Relaxed surfaces of In25Se24 (Cm)

Miller indices refer to the conventional cell with roughly a = 14.0 Å, b = 24.2 Å, c = 9.6 Å, beta = 119.0°. A slab's termination, or an adsorbate's site, needn't be the most stable one. Unless it was free, the lattice is the bulk crystal's, which may come from another functional.

A (31-2) slab (75 In and 72 Se atoms), relaxed in r2SCAN+rVV10 with the first 54 atoms held:
147
Lattice="15.0068 0 0 -1.1785 23.7888 0 0 0 26.4066" pbc="T T F"
In 7.226 8.048 11.095
In 6.629 20.005 11.116
Se 1.57 1.56 11.207
In 13.997 5.456 11.162
Se 0.98 13.5 11.279
Se 4.876 3.713 11.748
Se 2.586 22.426 11.74
In 2.285 7.686 11.775
Se 3.121 10.2 11.775
In 10.555 10.35 11.8
In 0.919 17.105 11.809
In 1.955 19.895 11.79
In 9.964 22.215 11.834
Se 4.304 15.762 11.951
Se 7.072 0.649 12.444
Se 6.45 12.465 12.448
In 14.441 0.67 12.502
Se 8.26 6.096 12.546
In 5.676 9.92 12.457
In 13.823 12.614 12.513
Se 7.628 18.006 12.542
In 5.096 21.917 12.46
Se 9.752 14.79 13.041
In 2.728 2.97 13.124
Se 11.748 8.389 13.138
In 9 12.255 13.134
In 9.589 0.309 13.204
Se 10.989 20.206 13.226
Se 10.303 2.867 13.31
In 2.225 14.733 13.333
In 5.986 5.117 13.668
Se 13.117 16.993 13.728
Se 13.609 5.096 13.766
In 12.27 14.492 13.848
In 12.881 2.549 13.87
Se -0.075 10.651 13.911
In 5.487 17.153 13.863
Se -0.639 22.505 13.909
Se 1.703 7.445 14.359
In 9.594 7.572 14.398
Se 1.431 19.253 14.399
In 1.142 4.846 14.457
In 8.806 19.37 14.482
Se 3.823 1.037 14.57
Se 3.327 12.723 14.642
In 0.612 16.676 14.769
In 4.188 7.034 15.039
Se 5.43 9.507 15.063
Se 4.72 21.576 15.059
In 12.177 21.627 15.132
In 12.758 9.795 15.153
Se 6.521 15.139 15.245
In 3.941 19.035 15.199
Se 7.109 3.29 15.316
Se 13.904 6.59 6.732
Se 13.39 18.677 6.721
Se 10.335 11.643 7.135
Se 10.806 0.346 7.268
In 10.218 2.973 7.509
Se 2.666 8.878 7.622
Se 13.331 14.365 7.737
Se 1.034 21.547 7.681
In 12.585 4.689 7.804
In 5.654 8.933 7.795
Se 14.118 2.481 7.96
In 12.384 16.783 7.953
In 5.342 21.179 8.08
In 0.857 7.007 8.341
In 0.262 19.253 8.412
Se 2.418 4.853 8.49
In 7.667 22.808 8.47
Se 1.723 16.948 8.595
In 8.37 11.096 8.657
Se 4.164 12.951 8.673
Se 4.771 1.222 8.849
In 3.029 22.488 9.045
In 11.343 13.007 9.062
Se 5.656 18.633 9.055
Se 6.064 6.616 9.183
In 3.2 10.753 9.274
In 12.265 1.208 9.385
Se 8.361 3.309 9.408
Se 7.339 15.318 9.623
In 7.158 0.9 9.745
In -0.202 15.338 9.729
In 6.53 12.898 9.804
In 0.551 3.576 9.88
Se 9.38 8.921 9.866
Se 10.712 17.372 9.87
Se 8.847 20.856 9.894
Se 11.572 5.538 10.158
In 9.732 14.852 10.372
In 3.543 17.884 10.394
In 3.904 5.84 10.453
Se 12.726 11.248 10.518
Se 12.199 22.968 10.572
In 10.672 3.098 10.749
Se -0.091 7.903 10.66
Se -0.653 19.625 10.902
In 13.029 17.26 11.114
Se 9.931 17.285 15.42
Se 10.566 5.488 15.53
In 0.819 12.518 15.484
Se 8.627 11.978 15.731
Se 9.258 0.05 15.818
In 7.988 9.404 15.763
In 7.258 21.346 15.792
In 0.606 23.76 15.876
Se 12.53 2.333 16.512
In 11.178 11.677 16.478
Se 11.759 14.304 16.457
In 10.663 23.533 16.494
In 0.135 2.122 16.621
In 5.12 2.126 16.623
In 4.515 14.079 16.614
Se 13.022 19.641 16.745
Se 13.608 7.982 16.912
In 8.43 4.942 17.022
In -0.696 14.206 16.967
In 8.042 16.461 17.048
Se 0.806 4.635 17.118
In 3.458 4.312 17.307
In 2.826 16.243 17.306
Se 0.19 16.664 17.433
In 11.336 6.854 17.643
In 3.387 10.653 17.642
In 10.809 18.44 17.613
Se 4.071 6.844 17.749
In 6.277 18.562 17.832
Se 0.993 22.168 17.764
Se 3.603 18.742 17.851
Se 0.396 12.06 18.114
Se 7.348 9.335 18.309
Se 6.043 0.698 18.408
In 6.665 6.729 18.412
Se 6.852 21.06 18.448
Se 5.152 12.569 18.46
In 9.537 20.778 18.5
In 9.933 8.992 18.921
Se 10.357 4.698 19.014
Se 9.744 16.453 19.007
Se 10.725 22.976 19.036
Se 11.151 11.244 19.056
In 3.48 22.261 19.14
In 13.612 21.158 19.167
In 13.824 9.815 19.315
In 8.931 6.573 20.365

A (100) slab (100 In and 96 Se atoms), relaxed in r2SCAN+rVV10 with the first 62 atoms held:
196
Lattice="19.1802 0 0 0 24.4748 0 0 0 26.6218" pbc="T T F"
In 1.387 9.848 11.833
In 10.977 9.848 11.833
In 1.387 14.626 11.833
In 10.977 14.626 11.833
In 1.376 6.055 11.938
In 10.966 6.055 11.938
In 1.376 18.42 11.938
In 10.966 18.42 11.938
In 1.411 2.018 12.032
In 11.001 2.018 12.032
In 1.411 22.457 12.032
In 11.001 22.457 12.032
Se 6.899 4.044 12.922
Se 16.49 4.044 12.922
Se 6.758 8.024 12.929
Se 16.348 8.024 12.929
Se 6.881 12.237 12.926
Se 16.472 12.237 12.926
Se 6.758 16.451 12.929
Se 16.348 16.451 12.929
Se 6.899 20.431 12.922
Se 16.49 20.431 12.922
Se 6.851 0 13.127
Se 16.441 0 13.127
In 8.535 6.087 13.317
In 18.125 6.087 13.317
In 8.413 10.025 13.311
In 18.003 10.025 13.311
In 8.413 14.45 13.311
In 18.003 14.45 13.311
In 8.535 18.388 13.317
In 18.125 18.388 13.317
In 8.551 2.022 13.384
In 18.141 2.022 13.384
Se 3.598 6.121 13.375
Se 13.188 6.121 13.375
Se 3.573 10.201 13.443
Se 13.163 10.201 13.443
Se 3.573 14.273 13.443
Se 13.163 14.273 13.443
Se 3.598 18.354 13.375
Se 13.188 18.354 13.375
In 8.551 22.452 13.384
In 18.141 22.452 13.384
Se 3.634 2.041 13.473
Se 13.224 2.041 13.473
In 0.846 12.237 13.523
In 10.437 12.237 13.523
Se 3.634 22.434 13.473
Se 13.224 22.434 13.473
In 3.094 4.118 15.027
In 12.684 4.118 15.027
In 3.142 8.143 15.046
In 12.732 8.143 15.046
In 3.142 16.332 15.046
In 12.732 16.332 15.046
In 3.094 20.357 15.027
In 12.684 20.357 15.027
In 3.064 0 15.08
In 12.654 0 15.08
In 3.314 12.237 15.241
In 12.904 12.237 15.241
In 6.524 10.157 6.828
In 16.114 10.157 6.828
In 6.486 18.788 6.783
In 16.076 18.788 6.783
In 6.615 6.795 6.99
In 16.205 6.795 6.99
In 6.608 22.169 7.013
In 16.198 22.169 7.013
In 6.681 13.468 7.104
In 16.271 13.468 7.104
In 6.752 0.87 7.296
In 16.342 0.87 7.296
Se 9.408 6.076 7.289
Se 18.998 6.076 7.289
Se 9.416 18.419 7.27
Se 19.006 18.419 7.27
Se 9.37 1.944 7.376
Se 18.96 1.944 7.376
Se 9.484 10.194 7.361
Se 19.075 10.194 7.361
Se 9.444 14.274 7.372
Se 19.034 14.274 7.372
Se 9.49 22.488 7.407
Se 19.08 22.488 7.407
In 9.281 4.044 8.947
In 18.871 4.044 8.947
In 9.306 8.12 8.937
In 18.896 8.12 8.937
In 9.239 16.399 8.898
In 18.829 16.399 8.898
In 9.279 12.206 9.007
In 18.869 12.206 9.007
In 9.322 20.402 8.976
In 18.912 20.402 8.976
In 9.392 24.428 9.14
In 18.982 24.428 9.14
Se 5.371 6.081 9.521
Se 14.961 6.081 9.521
Se 5.331 18.413 9.527
Se 14.922 18.413 9.527
Se 5.435 1.953 9.569
Se 15.025 1.953 9.569
Se 5.328 10.158 9.598
Se 14.918 10.158 9.598
Se 5.35 14.294 9.56
Se 14.94 14.294 9.56
Se 5.4 22.476 9.667
Se 14.99 22.476 9.667
In 6.868 4.049 10.235
In 16.458 4.049 10.235
Se 2.072 7.965 10.22
Se 11.662 7.965 10.22
In 6.81 16.38 10.215
In 16.4 16.38 10.215
Se 2.036 16.509 10.218
Se 11.626 16.509 10.218
In 6.849 8.133 10.262
In 16.439 8.133 10.262
In 6.801 12.202 10.27
In 16.391 12.202 10.27
In 6.876 20.395 10.265
In 16.466 20.395 10.265
Se 1.969 4.017 10.393
Se 11.559 4.017 10.393
Se 1.994 20.454 10.413
Se 11.585 20.454 10.413
Se 2.083 0.002 10.469
Se 11.673 0.002 10.469
In 6.932 24.421 10.483
In 16.522 24.421 10.483
Se 1.869 12.235 10.573
Se 11.46 12.235 10.573
Se 8.591 6.179 16.05
Se 18.181 6.179 16.05
Se 8.546 10.245 16.023
Se 18.136 10.245 16.023
Se 8.594 14.265 16.025
Se 18.184 14.265 16.025
Se 8.443 18.291 16.004
Se 18.033 18.291 16.004
Se 8.615 2.058 16.083
Se 18.205 2.058 16.083
Se 8.61 22.349 16.131
Se 18.2 22.349 16.131
In 0.615 8.257 16.157
In 10.205 8.257 16.157
In 0.58 20.219 16.171
In 10.17 20.219 16.171
In 0.629 16.336 16.271
In 10.219 16.336 16.271
In 0.667 4.131 16.397
In 10.257 4.131 16.397
In 0.639 24.438 16.449
In 10.229 24.438 16.449
Se 5.297 4.309 16.529
Se 14.887 4.309 16.529
In 0.697 12.254 16.543
In 10.287 12.254 16.543
Se 5.272 24.257 16.594
Se 14.862 24.257 16.594
Se 5.079 7.936 16.813
Se 14.669 7.936 16.813
Se 5.017 20.607 16.825
Se 14.607 20.607 16.825
Se 4.993 16.147 16.956
Se 14.583 16.147 16.956
Se 5.192 12.384 17.115
Se 14.782 12.384 17.115
In 4.671 2.06 17.534
In 14.261 2.06 17.534
In 4.15 18.409 17.646
In 13.74 18.409 17.646
In 4.235 10.131 17.699
In 13.825 10.131 17.699
In 4.141 5.712 18.827
In 13.731 5.712 18.827
Se 1.926 9.767 18.787
Se 11.516 9.767 18.787
Se 1.842 18.692 18.763
Se 11.432 18.692 18.763
In 4.071 22.832 18.849
In 13.661 22.832 18.849
In 2.238 2.088 18.898
In 11.828 2.088 18.898
Se 1.07 16.462 18.885
Se 10.66 16.462 18.885
Se 1.148 4.387 18.985
Se 10.738 4.387 18.985
Se 1.109 24.289 19.045
Se 10.699 24.289 19.045
Se 1.107 11.96 19.12
Se 10.698 11.96 19.12
In 3.693 14.381 19.062
In 13.283 14.381 19.062

A (110) slab (100 In and 96 Se atoms), relaxed in r2SCAN+rVV10 with the first 118 atoms held:
196
Lattice="14.1189 0 0 -4.6823 18.5999 0 0 0 36.2944" pbc="T T F"
In 2.31 0.895 11.549
In -0.031 10.195 11.549
In 9.387 0.908 11.602
In 7.046 10.208 11.602
In 2.317 3.392 12.768
In 9.381 3.433 12.809
Se 1.218 8.215 12.807
In -0.024 12.692 12.768
In 7.039 12.733 12.809
Se -1.124 17.515 12.807
Se 8.235 8.215 12.88
Se 5.894 17.515 12.88
In 12.92 0.062 13.338
Se -0.023 4.544 13.267
In 10.579 9.362 13.338
Se -2.365 13.844 13.267
In 5.888 0.027 13.412
In 3.547 9.327 13.412
Se 7.101 4.612 13.487
Se 4.76 13.912 13.487
Se 11.858 7.283 14.392
Se 9.517 16.583 14.392
In 5.875 2.551 14.623
In 12.923 2.567 14.583
In 3.534 11.85 14.623
In 10.582 11.867 14.583
Se 4.697 7.324 14.711
Se 2.356 16.624 14.711
Se 3.518 3.66 15.117
In -0.001 8.471 15.139
Se 1.177 12.96 15.117
In -2.342 17.771 15.139
Se 10.587 3.689 15.155
In 7.026 8.498 15.232
Se 8.246 12.989 15.155
In 4.685 17.798 15.232
In 2.319 1.672 16.386
In 9.357 1.711 16.435
In -0.023 10.972 16.386
In 7.016 11.011 16.435
Se 1.11 6.458 16.454
Se -1.232 15.758 16.454
Se 8.225 6.583 16.617
Se 5.884 15.883 16.617
In 10.787 7.621 16.747
In 8.446 16.921 16.747
Se 0.037 2.93 16.908
Se -2.304 12.23 16.908
Se 6.996 2.785 17.013
In 3.441 7.565 17.032
Se 4.655 12.085 17.013
In 1.1 16.865 17.032
In 12.992 0.93 18.147
In 10.651 10.23 18.147
Se 4.405 5.407 18.249
Se 2.064 14.707 18.249
In 5.801 0.774 18.268
Se 11.715 5.6 18.345
In 3.46 10.074 18.268
Se 9.374 14.9 18.345
Se 3.441 1.862 18.78
Se 10.534 1.891 18.796
Se 1.1 11.162 18.78
Se 8.192 11.191 18.796
In -0.028 6.642 18.854
In 6.646 6.578 18.89
In -2.369 15.942 18.854
In 4.305 15.878 18.89
In 9.32 7.808 19.329
In 6.979 17.108 19.329
In -0.028 9.136 20.076
In 6.816 9.264 20.132
In -2.369 18.436 20.076
In 4.475 18.564 20.132
Se 1.072 4.624 20.188
Se 8.186 4.711 20.171
Se -1.269 13.924 20.188
Se 5.845 14.011 20.171
Se -0.041 0.908 20.624
Se -2.382 10.208 20.624
Se 6.852 1.092 20.687
In 3.401 5.773 20.685
Se 4.511 10.392 20.687
In 1.06 15.073 20.685
In 10.67 5.604 20.865
In 8.328 14.903 20.865
Se 4.626 3.789 21.94
In 3.435 8.288 21.903
Se 2.285 13.089 21.94
In 1.094 17.588 21.903
Se 11.803 3.579 22.07
In 10.65 8.23 22.105
Se 9.462 12.879 22.07
In 8.309 17.53 22.105
Se 10.545 0.019 22.452
Se 3.435 0.085 22.467
In 6.994 4.855 22.526
Se 8.204 9.319 22.452
Se 1.094 9.385 22.467
In 4.653 14.155 22.526
In -0.049 4.868 22.579
In -2.39 14.168 22.579
In 7.001 7.352 23.745
In 4.66 16.652 23.745
Se 8.242 2.875 23.784
In -0.055 7.393 23.786
Se 5.901 12.175 23.784
In -2.396 16.693 23.786
Se 1.141 2.875 23.857
Se -1.2 12.175 23.857
Se 4.66 8.504 24.244
Se 2.319 17.804 24.244
In 3.485 4.022 24.315
In 1.144 13.322 24.315
In 10.572 3.987 24.39
In 8.231 13.287 24.39
Se 11.785 8.572 24.464
Se 9.443 17.872 24.464
Se 3.452 4.768 7.146
In -1.18 7.896 7.114
In -3.649 16.976 7.154
Se 0.007 1.468 7.303
Se -2.173 10.882 7.395
Se 10.236 7.391 7.522
Se 4.63 11.026 7.526
In 2.466 13.602 7.502
Se 0.967 16.022 7.478
Se 6.954 2.143 7.552
Se 7.782 16.72 7.713
In 5.853 4.511 7.782
In 3.232 17.443 8.074
In 2.002 2.57 8.425
In 6.813 12.013 8.388
In -0.117 12.065 8.419
In 9.352 2.894 8.55
In 7.106 14.716 8.993
In 9.598 5.638 9.108
Se 3.585 0.593 9.21
Se 10.55 0.665 9.212
Se 8.232 9.946 9.241
Se 4.406 15.068 9.248
Se 1.213 9.895 9.254
In -0.241 14.739 9.357
In 2.022 5.059 9.545
Se 6.907 6.116 9.507
In 12.948 1.838 9.598
In 10.605 11.133 9.609
Se -0.109 6.452 9.696
Se -2.554 15.747 9.776
In 3.528 11.01 9.883
In 5.759 1.821 9.991
In 12.911 4.376 10.826
In 10.514 13.645 10.86
Se 11.73 9.126 11.009
Se 2.379 18.359 11.03
Se 9.39 18.441 10.999
Se 4.755 8.987 11.107
In 5.827 4.36 11.204
In 3.452 13.515 11.157
Se 8.146 14.716 11.496
Se 10.567 5.451 11.575
Se 3.516 5.511 11.675
Se 1.17 14.765 11.663
In 3.341 6.581 25.465
Se 2.267 11.257 25.615
In 1.092 15.823 25.635
In 8.215 15.835 25.607
Se 11.64 2 25.739
In 10.524 6.504 25.689
In 4.361 12.721 25.842
In -0.379 3.459 25.891
Se 4.557 2.249 26.021
Se 8.146 7.751 26.118
Se 9.126 11.461 26.099
Se -1.24 16.975 26.088
Se 5.901 17.052 26.1
In 7.242 2.826 26.236
Se 1.141 7.822 26.16
In -2.387 12.441 26.311
In 6.911 5.553 26.788
In -0.458 5.911 27.043
In 4.277 15.184 26.985
Se -1.211 10.414 27.434
In 3.461 3.943 27.644
In 8.162 13.236 27.712
In -1.935 14.876 27.743
In 0.659 12.184 27.806
Se 4.565 6.286 27.896
Se 9.358 15.485 28.023
Se 2.191 16.298 27.981
Se 8.3 1.566 28.057
Se 11.438 6.51 28.113
Se 1.071 3.717 28.314
Se 5.727 13 28.284
In 10.813 2.648 28.535
In 0.528 14.595 29.681

A (13-1) slab (50 In and 48 Se atoms), relaxed in r2SCAN+rVV10 with the first 31 atoms held:
98
Lattice="12.5744 0 0 -3.2021 18.6325 0 0 0 26.7628" pbc="T T F"
In 0.111 5.325 11.364
In 10.238 8.665 11.623
In 2.872 2.392 11.657
In 7.614 11.701 11.655
In 4.929 14.834 11.68
In 2.272 18.01 11.683
In 1.877 7.019 13.057
Se 11.29 6.831 13.22
Se 5.868 12.904 13.247
In 9.999 0.454 13.326
Se 1.214 3.686 13.26
Se 8.545 9.846 13.302
In 9.399 15.983 13.322
Se 3.199 16.096 13.262
Se 3.811 0.575 13.354
In 7.404 3.57 13.379
In 4.929 6.578 13.441
In 2.104 9.996 13.398
In -0.518 12.914 13.37
Se -3.174 18.626 13.588
Se 9.982 3.076 13.744
Se 7.518 6.192 13.777
Se 4.664 9.237 13.828
Se 2.085 12.592 13.791
Se -0.608 15.527 13.797
In 10.18 11.356 14.74
In 7.531 14.394 14.663
In 4.921 17.517 14.682
In 5.558 1.987 14.763
In 3.026 4.923 14.882
In 0.111 8.463 14.967
Se 1.839 7.01 7.478
Se 7 0.821 7.725
Se 4.658 3.597 7.712
In 2.296 4.511 7.736
Se -0.624 9.837 7.683
Se 9.076 13.26 7.703
Se 6.669 16.019 7.719
In 10.994 6.816 7.801
In 9.588 10.783 7.784
In 3.805 0.46 7.896
In 4.323 16.973 7.852
In 5.801 12.894 7.967
In 0.418 2.903 9.04
In 7.749 9.183 9.141
In 2.455 15.41 9.213
Se 10.921 4.063 9.966
Se 1.411 0.837 10.114
In 2.108 7.078 10.051
Se 8.801 7.074 10.088
Se 3.458 13.276 10.136
Se 0.532 16.768 10.143
Se 5.826 10.479 10.151
In 7.355 0.937 10.333
In 4.764 3.947 10.323
In -0.494 10.262 10.287
In 9.45 13.33 10.309
In 6.816 16.383 10.323
Se 9.944 0.395 10.682
Se 7.346 3.549 10.725
Se 4.673 6.578 10.739
Se 2.054 9.684 10.708
Se -0.525 12.886 10.701
Se 9.398 15.95 10.68
In 0.065 0.013 16.157
Se 1.257 6.407 16.291
Se 8.439 12.566 16.327
Se 5.767 15.567 16.311
Se 6.433 0.056 16.36
In 9.891 3.247 16.366
In 7.391 6.324 16.428
In -0.368 15.365 16.435
Se 3.852 3.052 16.493
In 4.896 9.365 16.461
Se -1.629 9.533 16.518
In 2.104 12.568 16.489
Se 2.103 15.094 16.983
Se -0.158 2.564 17.07
Se 9.861 5.706 17.149
Se 7.313 8.813 17.08
Se 4.543 11.858 17.127
Se -0.68 17.995 17.086
In 7.493 17.009 17.564
In 8.05 1.689 17.683
In 5.504 4.725 17.812
In -2.238 13.797 17.764
In 2.975 7.739 17.859
In 0.211 11.012 17.889
In 11.743 1.087 19.106
In -2.235 17.562 19.112
Se 8.841 15.46 19.328
Se 6.187 18.627 19.319
Se 6.782 3.092 19.442
Se 4.012 6.03 19.434
Se 1.539 9.304 19.363
Se -1.385 12.176 19.52
In 8.405 5.589 19.736
In 4.015 10.835 19.837

A (11-3) slab (100 In and 96 Se atoms), relaxed in r2SCAN+rVV10 with the first 125 atoms held:
196
Lattice="14.1189 0 0 4.6139 33.6103 0 0 0 31.19" pbc="T T F"
In 6.984 21.441 11.559
Se 5.805 15.21 11.806
Se 12.873 15.241 11.842
In 17.43 31.785 11.826
In 10.425 19.271 12.042
In 3.521 19.481 12.025
Se 2.236 13.341 12.199
In 6.987 30.007 12.227
In 14.03 29.958 12.204
Se 11.771 0.643 12.334
Se 9.396 13.209 12.32
Se 4.962 0.698 12.542
In 7.011 17.457 12.526
In 14.075 17.49 12.575
In 17.528 28.008 12.705
In 10.496 28.088 12.686
Se 5.858 11.283 12.84
Se 5.795 32.286 12.839
Se 12.95 11.293 12.871
Se 12.909 32.252 12.921
In 3.469 15.546 13.02
In 10.517 15.503 13.028
In 11.755 21.907 13.01
Se 9.539 9.27 13.245
In 6.957 26.145 13.199
In 14.049 26.059 13.153
Se 2.313 9.295 13.437
Se 9.355 30.368 13.389
In 7.034 13.56 13.488
In 14.073 13.6 13.536
Se 16.297 30.199 13.569
In 3.515 24.11 13.708
In 10.288 24.399 13.71
Se 5.847 7.326 13.943
Se 12.957 7.325 13.875
In 3.4 11.726 13.911
Se 12.84 28.308 13.901
Se 5.739 28.379 13.916
In 10.59 11.577 14.039
In 6.984 22.14 14.248
Se 2.266 5.206 14.272
In 14.429 22.091 14.303
Se 9.39 5.408 14.383
Se 16.378 26.335 14.408
In 7.235 9.589 14.46
Se 9.217 26.639 14.512
In 14.079 9.618 14.597
In 3.556 20.172 14.733
Se 12.899 3.387 14.843
Se 12.85 24.32 14.753
Se 5.849 3.418 14.879
In 10.406 19.962 14.863
Se 5.847 24.454 14.908
In 3.4 7.448 15.079
In 10.616 7.658 15.063
Se 9.33 1.517 15.236
In 7.005 18.135 15.241
In 14.081 18.184 15.264
Se 2.371 1.385 15.357
Se 9.36 22.43 15.371
In 14.105 5.634 15.563
In 7.05 5.666 15.612
Se 16.671 22.485 15.579
In 10.503 16.185 15.742
In 3.471 16.265 15.723
Se 12.889 20.463 15.876
Se 10.54 33.08 15.909
Se 17.566 33.07 15.877
In 4.731 10.084 16.047
Se 5.885 20.429 15.958
In 3.492 3.68 16.065
In 10.563 3.723 16.057
In 7.025 14.236 16.19
In 14.051 14.322 16.236
Se 7.129 31.057 16.282
Se 16.449 18.545 16.426
In 14.129 1.736 16.526
Se 14.022 31.082 16.474
In 7.048 1.777 16.573
Se 9.272 18.376 16.606
In 10.609 12.287 16.745
In 3.263 12.576 16.748
Se 5.815 16.484 16.939
Se 10.546 29.112 16.913
In 15.108 33.513 16.948
Se 12.833 16.556 16.953
Se 17.555 29.113 16.98
In 8.18 33.364 17.077
In 7.404 10.268 17.341
In 14.078 10.317 17.285
Se 13.974 26.993 17.31
Se 9.354 14.512 17.445
Se 6.98 27.195 17.421
Se 2.192 14.816 17.549
In 4.824 31.376 17.498
In 11.668 31.405 17.634
In 10.65 8.348 17.771
Se 5.826 12.496 17.79
In 3.381 8.138 17.901
Se 12.941 12.631 17.945
Se 10.489 25.174 17.881
Se 17.557 25.205 17.916
In 15.108 29.235 18.117
In 8.205 29.445 18.1
In 14.099 6.311 18.279
In 7.057 6.361 18.302
Se 6.919 23.304 18.274
Se 2.335 10.607 18.408
Se 14.08 23.172 18.395
Se 9.646 10.662 18.616
In 11.695 27.421 18.601
In 4.639 27.453 18.649
In 3.479 4.362 18.78
In 10.566 4.441 18.76
Se 5.865 8.64 18.914
Se 10.542 21.247 18.915
Se 3.515 21.257 18.946
Se 12.979 8.606 18.996
In 8.152 25.51 19.095
In 15.2 25.467 19.103
In 16.439 31.871 19.085
In 14.119 2.413 19.228
In 7.027 2.499 19.274
Se 9.424 6.722 19.463
Se 2.248 6.553 19.644
Se 9.554 32.893 7.164
Se 5.886 30.928 7.841
Se 13.146 31.205 7.953
Se 16.46 29.043 8.244
Se 16.906 33.565 8.246
Se 9.453 29.059 8.323
In 7.587 32.774 8.697
Se 5.833 27.041 8.793
Se 12.907 27.063 8.762
In 10.717 31.422 8.964
In 17.704 31.239 9.124
Se 9.308 25.154 9.175
Se 16.457 25.081 9.279
In 14.327 33.472 9.314
In 7.1 29.272 9.529
In 14.124 29.354 9.488
Se 5.875 23.11 9.825
Se 12.893 23.12 9.924
In 10.57 27.4 9.982
In 17.598 27.409 9.973
Se 16.567 21.115 10.22
In 13.715 1.077 10.448
Se 9.354 21.127 10.413
In 7.009 25.426 10.496
In 14.106 25.45 10.453
Se 5.862 19.138 10.833
Se 12.881 19.162 10.913
In 10.407 23.573 10.903
In 3.519 23.452 10.991
Se 9.3 17.039 11.237
In 2.759 0.154 11.295
Se 16.418 17.226 11.34
In 14.289 21.404 11.462
In 10.603 32.075 11.69
In 8.967 1.277 11.921
In 11.726 23.47 19.59
In 10.392 0.768 19.745
In 4.573 23.489 19.652
In 3.59 0.459 19.785
Se 5.814 4.737 19.994
Se 12.908 4.666 19.977
In 8.458 22.106 19.993
In 15.423 21.664 20.127
In 5.003 32.083 20.331
In 11.662 32.1 20.312
Se 2.331 2.692 20.483
Se 9.304 2.971 20.591
Se 12.927 0.687 20.835
In 8.238 30.127 20.815
In 15.082 29.912 20.917
Se 5.923 0.811 20.99
In 4.643 28.139 21.327
In 11.692 28.116 21.308
Se 14.073 32.415 21.383
Se 7.201 32.454 21.652
In 15.216 26.172 21.829
In 8.157 26.257 21.803
Se 17.578 30.472 21.872
Se 10.565 30.425 22.035
In 11.717 24.164 22.312
In 4.633 24.211 22.361
Se 6.994 28.531 22.514
In 8.501 22.798 22.7
In 15.674 22.795 22.656
Se 13.967 28.392 22.682
Se 10.506 26.502 22.986
Se 17.557 26.559 23.024
Se 13.994 24.607 23.606
Se 6.953 24.693 23.597
Se 10.593 22.566 24.034
Se 3.591 22.627 24.122
